Relaxed structures: amorphous Hf71La17Al12 oxide

A learned potential made each cell by melting and quenching, and DFT then relaxed it at 0 K.

A cell of the glass, with its volume free (Al4Hf25La6O65), relaxed in r2SCAN+rVV10:
100
Lattice="10.8545 0 0 0 10.8545 0 0 0 10.8545" pbc="T T T"
O 0.878 10.306 0.004
Hf 2.761 9.357 0.298
O 8.076 2.685 0.429
O 4.481 8.273 0.564
Hf 9.955 3.302 0.702
Hf 6.209 3.733 0.842
O 3.842 3.244 1.083
O 5.049 5.447 1.124
O 1.611 7.94 1.118
O 5.918 10.596 1.056
Hf 4.478 1.207 1.152
O 1.245 2.278 1.317
O 6.813 7.54 1.274
Hf 7.722 0.78 1.421
La 10.111 9.304 1.439
O 2.089 5.23 1.636
O 9.739 1.056 1.652
Al 5.794 8.944 1.652
O 3.413 10.339 1.951
O 6.214 2.071 2.134
O 7.635 4.538 2.303
O 7.945 9.937 2.575
Al 0.239 1.567 2.674
O 10.384 3.377 2.729
Hf 2.621 3.527 2.84
Hf 1.839 6.803 2.948
O 3.8 1.68 3.093
O 0.693 10.674 3.06
O 0.024 7.75 3.233
La 6.112 6.121 3.286
O 5.641 8.649 3.415
Hf 2.74 0.089 3.742
Hf 8.787 3.925 3.842
O 4.298 4.113 3.818
O 3.703 6.684 3.915
O 1.498 1.986 3.975
O 8.331 2.039 3.985
O 2.337 8.799 3.966
O 1.809 4.988 4.111
Hf 7.453 9.267 4.416
O 8.123 7.358 4.561
Hf 0.341 9.21 4.62
La 5.802 2.41 4.773
O 7.075 4.486 4.915
O 9.387 10.081 4.889
Hf 4.049 8.299 5.078
O 4.165 10.478 5.091
O 6.918 0.157 5.382
Hf 3.422 4.899 5.606
O 9.511 4.862 5.633
Al 1.22 1.785 5.746
O 1.427 10.805 5.707
Hf 8.83 1.032 5.847
O 0.239 7.791 5.933
O 5.935 8.695 5.897
O 10.451 2.179 6.106
Hf 9.389 6.884 6.144
O 2.236 3.017 6.418
O 4.623 6.54 6.401
O 7.743 2.584 6.513
O 4.72 3.667 6.455
Al 7.994 4.312 6.568
O 2.874 8.433 6.716
Hf 5.489 10.531 6.942
O 2.18 5.567 7.051
O 8.404 8.353 7.077
O 7.593 5.903 7.239
O 5.85 1.466 7.55
Hf 6.457 7.561 7.489
O 8.865 0.293 7.733
Hf 1.857 10.024 7.656
O 3.713 10.786 7.794
La 0.482 4.016 7.899
O 10.241 6.389 8.154
Hf 3.261 6.868 8.164
O 1.428 1.054 8.268
La 3.88 2.323 8.265
O 8.84 4.033 8.252
O 10.838 9.235 8.309
O 6.647 9.647 8.283
O 4.973 7.742 8.812
Hf 8.656 9.462 8.857
La 7.731 1.96 8.954
O 2.344 8.579 9.206
O 4.32 5.445 9.408
Hf 8.612 5.721 9.367
O 7.428 7.421 9.372
Hf 0.438 7.611 9.433
O 1.815 6.088 9.604
O 2.158 3.316 9.692
O 10.425 2.377 9.866
O 6.952 4.996 10.25
Hf 1.27 1.34 10.269
O 5.607 2.271 10.365
O 9.64 8.067 10.365
O 3.229 0.603 10.485
Hf 5.761 6.8 10.539
O 8.319 10.705 10.494
Hf 3.007 4.79 10.749
O 9.939 5.088 10.731

A cell of the glass, with its volume free (Al4Hf25La6O65), relaxed in r2SCAN+rVV10:
100
Lattice="10.8422 0 0 0 10.8422 0 0 0 10.8422" pbc="T T T"
Hf 6.699 10.544 0.217
O 2.959 2.119 0.295
O 0.983 0.262 0.536
O 8.553 0.55 0.588
O 5.501 6.037 0.663
Hf 9.846 4.463 1.109
Hf 0.799 7.334 1.183
O 5.622 0.986 1.256
La 4.136 8.161 1.256
O 2.506 6.298 1.388
O 7.691 4.376 1.457
O 9.771 8.986 1.546
Hf 8.243 7.61 1.636
O 6.861 9.118 1.622
O 1.977 8.886 1.673
O 9.932 6.322 1.878
Hf 3.991 1.927 2
Al 1.742 10.64 2.122
O 3.874 4.105 2.189
O 9.702 2.735 2.295
Hf 5.672 5.251 2.462
O 3.593 10.61 2.468
O 0.666 4.567 2.602
O 1.867 1.565 2.656
Al 8.025 3.394 2.976
O 6.921 6.749 3
La 8.951 0.135 3.147
O 6.229 3.491 3.291
Hf 2.587 5.407 3.36
O 4.331 6.532 3.355
O 1.156 7.066 3.368
O 0.469 10.242 3.441
Hf 0.692 2.769 3.636
O 9.091 7.631 3.728
O 8.78 4.7 3.898
Hf 10.304 5.979 3.968
O 4.249 1.761 4.09
O 8.144 2.181 4.298
O 2.336 3.642 4.348
O 6.327 0.494 4.378
Hf 4.404 10.594 4.375
O 5.556 8.828 4.563
Hf 7.348 7.793 4.744
Hf 0.982 8.764 4.661
O 2.964 9.02 4.823
O 8.193 9.652 4.95
O 10.519 1.653 5.097
Hf 5.983 2.5 5.065
O 10.839 4.318 5.25
O 2.828 6.042 5.39
Hf 4.215 7.456 5.491
O 0.037 7.136 5.583
Hf 9.14 3.343 5.751
O 7.222 4.108 5.793
O 5.958 6.503 5.768
Hf 6.982 10.706 6.203
O 4.804 0.036 6.42
O 0.741 9.691 6.41
O 4.747 3.184 6.479
O 8.291 7.2 6.538
La 2.412 3.876 6.676
O 7.133 1.765 6.773
Hf 0.078 0.672 6.921
Al 10.158 6.542 7.04
Hf 7.134 5.533 7.133
O 1.748 1.498 7.335
O 8.845 10.62 7.328
O 9.184 5.073 7.388
O 9.952 2.633 7.54
O 4.107 8.108 7.468
O 6.519 9.218 7.494
O 0.811 5.699 7.806
Hf 8.419 8.811 8.082
O 10.145 7.863 8.173
La 1.708 8.098 8.405
Hf 4.627 10.424 8.389
Hf 5.168 2.969 8.503
O 7.028 3.958 8.52
O 3.834 4.427 8.479
O 3.904 1.451 8.78
O 6.263 6.44 8.802
Hf 10.661 4.341 8.904
O 10.75 0.419 9.044
La 8.377 1.716 9.005
Al 4.903 7.551 9.008
O 2.731 10.123 9.077
O 6.278 0.682 9.217
O 1.337 3.175 9.258
Hf 1.971 1.189 9.581
O 3.441 7.125 9.893
O 8.337 9.428 9.914
O 5.302 9.098 9.971
O 9.098 3.782 10.152
Hf 6.94 5.003 10.362
O 0.492 8.407 10.366
O 5.427 3.606 10.464
La 3.075 4.612 10.644
O 0.384 5.311 10.672
Hf 10.218 10.077 10.723
O 8.22 6.525 10.817

A cell of the glass, with its volume free (Al4Hf24La6O63), relaxed in r2SCAN+rVV10:
97
Lattice="10.7218 0 0 0 10.7218 0 0 0 10.7218" pbc="T T T"
O 7.587 9.005 0.113
Al 4.134 3.365 0.261
Hf 8.267 2.877 0.485
O 6.787 6.557 0.526
O 6.111 3.301 0.631
Al 2.915 7.427 0.718
O 4.614 7.862 0.829
O 0.153 5.216 0.891
O 1.96 8.911 0.884
O 10.066 1.868 1.017
Hf 0.887 3.188 1.143
La 3.288 0.354 1.203
Hf 8.89 6.019 1.404
Hf 7.071 10.5 1.464
Hf 0.116 9.262 1.705
O 3.954 2.775 1.933
O 2.619 6.239 1.902
O 7.497 1.711 2.101
O 1.575 1.603 2.222
O 10.348 7.461 2.243
O 8.724 4.108 2.313
O 8.924 10.105 2.269
Hf 5.832 6.832 2.379
O 5.338 0.415 2.557
Hf 5.831 2.895 2.767
O 5.861 4.9 2.751
O 6.536 8.898 2.859
O 0.958 3.959 2.971
Hf 1.111 5.995 3.128
O 7.79 6.605 3.063
La 9.684 1.462 3.329
O 3.019 10.156 3.473
O 0.338 9.947 3.569
O 4.491 7.52 3.761
Hf 4.904 9.631 3.97
O 10.023 5.883 4.146
La 2.456 2.755 4.221
La 8.707 8.613 4.188
Hf 8.303 4.793 4.322
O 7.472 2.833 4.427
O 4.745 3.241 4.529
O 1.556 7.669 4.451
Al 1.746 9.476 4.635
O 2.267 5.312 4.751
O 0.462 1.789 5.092
O 8.663 0.207 5.218
O 5.548 0.307 5.288
Hf 3.336 6.94 5.342
O 6.732 5.444 5.391
O 3.34 9.124 5.723
Al 5.465 4.235 5.793
Hf 7.074 1.545 5.998
O 5.782 8.434 5.964
O 9.25 4.393 6.079
O 8.596 7.409 6.155
O 0.812 9.794 6.186
La 0.027 6.296 6.354
Hf 10.291 0.687 6.48
O 4.555 5.637 6.493
O 6.07 3.02 6.882
Hf 6.792 6.94 6.915
Hf 4.802 10.015 6.994
O 8.713 1.962 7.152
O 2.391 6.964 7.208
O 3.326 0.638 7.492
O 6.385 0.37 7.739
O 2.867 3.911 7.829
O 0.642 1.684 7.93
Hf 8.877 3.818 8.007
O 7.593 5.426 8.117
O 9.731 10.35 8.242
O 10.6 4.99 8.337
La 1.856 9.224 8.259
Hf 3.565 5.682 8.363
O 7.279 8.34 8.414
O 10.714 7.755 8.47
Hf 2.526 2.103 8.623
O 5.44 6.636 8.748
O 4.295 9.039 8.687
O 7.214 3.135 9.214
Hf 9.027 8.753 9.336
Hf 6.193 1.375 9.401
Hf 10.346 0.967 9.685
O 9.783 2.9 9.651
O 4.293 1.97 9.831
Hf 6.504 5.087 9.834
Hf 0.354 6.169 9.792
O 2.341 6.738 9.853
O 1.643 0.685 9.997
O 4.466 4.805 10.042
Hf 5.835 8.413 9.959
O 7.93 0.934 10.4
O 2.308 3.33 10.511
O 9.507 7.168 10.53
O 8.42 4.813 10.568
O 10.202 9.869 10.638
O 5.565 10.481 10.628

A cell of the glass, with its volume free (Al5Hf24La5O63), relaxed in r2SCAN+rVV10:
97
Lattice="10.7493 0 0 0 10.7493 0 0 0 10.7493" pbc="T T T"
O 1.637 3.228 0.075
O 5.639 4.106 0.136
La 3.655 7.022 0.176
O 1.341 0.064 0.273
O 6.385 1.115 0.295
Hf 10.2 3.926 0.257
O 4.782 8.946 0.482
O 8.39 4.709 0.567
Hf 6.817 8.456 0.744
O 8.453 9.978 0.655
Hf 10.212 0.211 1.055
Hf 2.475 1.541 1.079
O 9.56 2.17 1.064
O 6.209 6.544 1.053
O 4.358 2.371 1.197
Hf 10.571 7.493 1.224
O 3.425 5.139 1.549
Al 4.759 4.027 1.666
O 8.723 7.373 1.981
Hf 5.361 0.532 2.111
O 1.478 6.962 2.227
O 0.031 9.301 2.177
O 10.65 4.222 2.278
O 3.373 0.17 2.373
O 0.823 1.332 2.4
O 6.472 9.613 2.39
Hf 1.764 4.926 2.613
Al 9.905 2.527 2.823
La 7.807 5.305 2.913
O 2.576 3.073 3.062
O 5.626 4.338 3.135
O 9.281 0.759 3.277
La 8.534 9.236 3.481
O 5.876 1.63 3.616
O 8.43 3.151 3.671
La 1.913 9.308 3.74
Al 1.569 1.909 3.911
O 3.691 7.326 4.156
O 0.11 2.748 4.45
O 7.005 7.281 4.475
O 1.682 5.295 4.616
O 10.549 8.998 4.847
Hf 5.596 3.279 4.859
O 4.913 9.861 4.869
O 2.026 0.698 5.057
Hf 8.689 1.589 5.059
O 9.367 5.648 5.185
Al 3.162 6.027 5.25
Hf 5.216 7.993 5.373
O 7.774 10.454 5.452
O 7.018 4.587 5.685
Hf 0.089 4.437 5.77
O 4.224 4.68 5.776
Al 7.782 6.301 5.823
O 4.439 1.93 5.885
O 6.934 2.081 6.074
Hf 5.698 0.296 6.3
O 9.99 0.711 6.405
O 9.381 3.161 6.55
Hf 9.627 9.468 6.539
O 3.676 7.04 6.627
Hf 2.722 1.452 6.85
O 6.267 6.693 6.812
O 8.623 7.611 6.837
O 1.248 2.948 6.993
O 5.698 9.137 7.216
O 0.869 5.378 7.388
O 3.785 10.657 7.428
Hf 7.599 3.588 7.459
Hf 4.666 5.609 7.697
O 0.321 8.823 7.704
Hf 10.307 1.825 8.063
O 8.301 9.8 8.122
O 1.315 0.77 8.233
Hf 7.106 8.065 8.21
O 5.848 3.989 8.443
O 8.193 5.269 8.393
O 5.911 0.905 8.5
O 3.441 2.767 8.493
La 10.232 6.733 8.62
O 8.264 2.12 8.702
Hf 1.865 3.969 8.806
O 3.144 5.488 9.041
O 10.549 3.586 9.073
O 5.523 6.778 9.187
Hf 4.557 9.976 9.238
O 2.907 8.788 9.334
Hf 1.208 9.79 9.253
Hf 7.808 0.324 9.667
O 9.95 0.489 9.677
O 6.502 9.414 9.691
Hf 5.101 2.334 9.833
O 8.02 7.353 9.96
Hf 6.963 5.48 10.14
O 3.741 0.766 10.212
O 0.097 8.452 10.293
O 0.228 5.82 10.745
